Relaxed surfaces of Ti17O32 (Imm2)

Miller indices refer to the conventional cell with roughly a = 7.7 Å, b = 7.7 Å, c = 19.0 Å. A slab's termination, or an adsorbate's site, needn't be the most stable one. Unless it was free, the lattice is the bulk crystal's, which may come from another functional.

A (101) slab (64 O and 34 Ti atoms, net moment 3 μB), relaxed in r2SCAN with the first 40 atoms held:
98
Lattice="7.614 0 0 3.807 10.1744 0 0 0 27.8924" pbc="T T F"
Ti 1.9 0.742 11.75
Ti 5.714 0.742 11.75
Ti 3.807 5.893 11.711
Ti 7.614 5.979 11.745
O 3.807 0.48 11.858
O 7.614 0.45 11.87
O 5.711 5.502 11.876
O 9.517 5.502 11.876
O 3.807 4.006 12.456
O 5.702 9.15 12.477
O 9.526 9.15 12.477
O 7.614 4.014 12.576
Ti 3.807 8.747 12.643
Ti 7.614 8.798 12.622
Ti 1.958 3.692 12.735
Ti 5.656 3.692 12.735
O 1.907 1.857 13.378
O 5.707 1.857 13.378
O 3.807 6.959 13.379
O 7.614 6.999 13.362
O 7.614 9.223 14.514
O 1.978 4.042 14.58
O 5.636 4.042 14.58
O 3.807 9.16 14.565
Ti 7.614 7.414 15.229
Ti 1.918 2.179 15.347
Ti 5.696 2.179 15.347
Ti 3.807 7.376 15.314
O 3.807 1.843 15.485
O 7.614 1.873 15.473
O 5.711 6.982 15.472
O 9.517 6.982 15.472
O 7.614 5.433 16.022
O 1.908 0.372 16.091
O 5.706 0.372 16.091
Ti 1.958 5.092 16.136
Ti 5.656 5.092 16.136
O 3.807 5.512 16.113
Ti 7.614 0.045 16.225
Ti 7.614 10.164 16.248
O 1.932 0.922 7.37
O 5.682 0.922 7.37
O 3.807 6.112 7.458
O 7.614 6.168 7.482
O 1.906 3.959 7.976
O 5.708 3.959 7.976
Ti 7.614 4.499 8.108
O 3.807 9.059 8.145
O 7.614 9.057 8.138
Ti 3.807 4.506 8.238
Ti 5.684 9.518 8.32
Ti 9.544 9.518 8.32
Ti 1.968 2.109 8.728
Ti 5.646 2.109 8.728
O 3.807 2.512 8.851
O 7.614 2.483 8.851
Ti 7.614 7.348 8.928
O 5.702 7.603 8.899
O 9.526 7.603 8.899
Ti 3.807 7.244 8.961
O 1.907 0.355 9.798
O 5.707 0.355 9.798
O 3.807 5.366 9.814
O 7.614 5.163 9.855
Ti 7.614 3.361 10.664
O 1.737 2.639 10.909
O 5.876 2.639 10.909
O 7.614 7.662 10.902
O 3.807 7.645 10.955
O 1.907 3.359 16.976
O 5.707 3.359 16.976
O 3.807 8.464 17.008
O 7.614 8.296 17.101
Ti 7.614 6.482 17.785
O 7.614 0.579 18.1
O 5.799 5.717 18.062
O 9.429 5.717 18.062
O 3.807 0.604 18.15
O 3.807 3.461 19.036
O 7.614 3.485 19.007
Ti 1.911 3.759 18.999
Ti 5.703 3.759 18.999
Ti 3.807 8.897 19.011
O 5.718 8.572 19.126
O 9.51 8.572 19.126
Ti 7.614 9.001 19.076
Ti 7.614 1.492 19.635
Ti 3.807 1.518 19.687
Ti 5.676 6.589 19.737
Ti 9.552 6.589 19.737
O 1.894 2.015 19.827
O 5.72 2.015 19.827
O 7.614 7.025 19.823
O 3.807 7.101 19.846
O 1.912 4.928 20.446
O 5.702 4.928 20.446
O 3.807 10.097 20.475
O 7.614 10.14 20.586

A (101) slab (64 O and 34 Ti atoms, net moment 2.4 μB), relaxed in r2SCAN with the first 45 atoms held:
98
Lattice="7.614 0 0 3.807 10.1744 0 0 0 28.9772" pbc="T T F"
O 7.614 6.273 12.006
O 1.978 1.093 12.072
O 5.636 1.093 12.072
O 3.807 6.211 12.057
Ti 7.614 4.464 12.721
Ti 3.807 4.427 12.807
Ti 5.725 9.404 12.839
Ti 9.503 9.404 12.839
O 1.903 4.033 12.965
O 5.711 4.033 12.965
O 3.807 9.098 12.965
O 7.614 9.068 12.978
O 7.614 2.483 13.515
Ti 1.958 2.143 13.629
Ti 5.656 2.143 13.629
O 3.807 2.562 13.606
O 5.715 7.597 13.583
O 9.513 7.597 13.583
Ti 7.614 7.215 13.741
Ti 3.807 7.27 13.718
O 1.907 0.387 14.464
O 5.707 0.387 14.464
O 7.614 5.337 14.514
O 3.807 5.469 14.459
Ti 7.614 3.512 15.265
O 1.718 2.68 15.608
O 5.896 2.68 15.608
O 3.807 7.687 15.643
O 7.614 7.768 15.635
Ti 1.9 0.742 16.406
Ti 5.714 0.742 16.406
Ti 3.807 5.893 16.367
Ti 7.614 5.979 16.401
O 3.807 0.48 16.514
O 7.614 0.45 16.526
O 5.711 5.502 16.532
O 9.517 5.502 16.532
O 3.807 4.006 17.112
O 5.702 9.15 17.133
O 9.526 9.15 17.133
O 7.614 4.014 17.233
Ti 3.807 8.747 17.299
Ti 7.614 8.798 17.278
Ti 1.958 3.692 17.391
Ti 5.656 3.692 17.391
O 7.614 1.892 7.492
Ti 7.614 0.285 8.162
O 5.522 9.705 8.444
O 9.706 9.705 8.444
O 7.614 4.728 8.453
O 3.807 4.665 8.574
Ti 7.614 3.079 9.048
O 3.807 7.644 9.215
O 7.614 7.687 9.164
O 1.925 2.548 9.333
O 5.689 2.548 9.333
Ti 3.807 3.074 9.391
Ti 5.757 8.066 9.413
Ti 9.471 8.066 9.413
O 3.807 1.011 9.895
O 7.614 0.953 9.976
O 5.716 6.198 9.953
O 9.512 6.198 9.953
Ti 3.807 5.836 10.05
Ti 7.614 5.751 10.079
Ti 1.974 0.755 10.153
Ti 5.64 0.755 10.153
O 7.614 3.992 10.808
O 3.807 3.97 10.937
O 5.738 9.03 10.928
O 9.49 9.03 10.928
O 1.916 1.917 18.052
O 5.698 1.917 18.052
O 7.614 6.94 18.073
O 3.807 7.012 18.106
O 1.942 4.233 19.228
O 5.672 4.233 19.228
O 3.807 9.289 19.17
O 7.614 9.083 19.342
Ti 7.614 7.205 19.85
O 7.614 2.021 20.128
O 3.807 2.105 20.127
Ti 1.861 2.39 20.122
Ti 5.753 2.39 20.122
Ti 3.807 7.427 20.111
O 5.738 7.126 20.271
O 9.49 7.126 20.271
Ti 3.807 0.27 20.555
Ti 7.614 0.038 20.692
Ti 1.922 5.137 20.796
Ti 5.692 5.137 20.796
O 1.909 0.551 20.872
O 5.705 0.551 20.872
O 7.614 5.586 20.932
O 3.807 5.653 20.971
O 1.871 3.518 21.595
O 5.743 3.518 21.595
O 3.807 8.65 21.56
